Relaxed surfaces of ThAs (Fm-3m)

Miller indices refer to the conventional cell with roughly a = 6.0 Å. A slab's termination, or an adsorbate's site, needn't be the most stable one. Unless it was free, the lattice is the bulk crystal's, which may come from another functional.

A (100) slab (3 As and 3 Th atoms), relaxed in r2SCAN:
6
Lattice="4.251 0 0 0 4.251 0 0 0 21.6318" pbc="T T F"
As 2.125 2.125 7.667
Th 0 0 7.977
As 0 0 10.816
Th 2.125 2.125 10.816
Th 0 0 13.655
As 2.125 2.125 13.965

A (100) slab with H added as an adsorbate (6 As, 1 H and 6 Th atoms), relaxed in r2SCAN with the first 8 atoms held:
13
Lattice="4.251 4.251 0 -4.251 4.251 0 0 0 21.6318" pbc="T T F"
As -2.125 2.125 6.417
As 2.125 2.125 6.417
Th 0 0 6.727
Th 0 4.251 6.727
As 0 0 9.566
Th -2.125 2.125 9.566
Th 2.125 2.125 9.566
As 0 4.251 9.566
Th 0.003 0.204 12.488
Th 0.003 4.047 12.488
As -1.874 6.376 12.554
As 1.88 6.376 12.555
H 0.004 2.125 13.698

A (100) slab with H added as an adsorbate (6 As, 1 H and 6 Th atoms), relaxed in r2SCAN with the first 8 atoms held:
13
Lattice="4.251 4.251 0 -4.251 4.251 0 0 0 21.6318" pbc="T T F"
As -2.125 2.125 6.417
As 2.125 2.125 6.417
Th 0 0 6.727
Th 0 4.251 6.727
As 0 0 9.566
Th -2.125 2.125 9.566
Th 2.125 2.125 9.566
As 0 4.251 9.566
Th 0 4.251 12.448
Th 0 0 12.649
As -2.125 2.126 12.626
As 2.126 2.126 12.626
H 4.243 4.243 14.743

A (100) slab with N added as an adsorbate (6 As, 1 N and 6 Th atoms), relaxed in r2SCAN with the first 8 atoms held:
13
Lattice="4.251 4.251 0 -4.251 4.251 0 0 0 21.6318" pbc="T T F"
As -2.125 2.125 6.417
As 2.125 2.125 6.417
Th 0 0 6.727
Th 0 4.251 6.727
As 0 0 9.566
Th -2.125 2.125 9.566
Th 2.125 2.125 9.566
As 0 4.251 9.566
Th 0.243 4.13 12.527
Th 4.008 4.13 12.527
As -2.125 2.262 12.597
As -2.125 6.006 12.652
N 2.125 3.477 13.523

A (100) slab (6 As and 6 Th atoms), relaxed in r2SCAN with the first 8 atoms held:
12
Lattice="4.251 4.251 0 -4.251 4.251 0 0 0 21.6318" pbc="T T F"
As -2.125 2.125 6.417
As 2.125 2.125 6.417
Th 0 0 6.727
Th 0 4.251 6.727
As 0 0 9.566
Th -2.125 2.125 9.566
Th 2.125 2.125 9.566
As 0 4.251 9.566
Th 0.001 0 12.408
Th -0.001 4.251 12.408
As -2.125 2.126 12.715
As 2.125 2.125 12.712
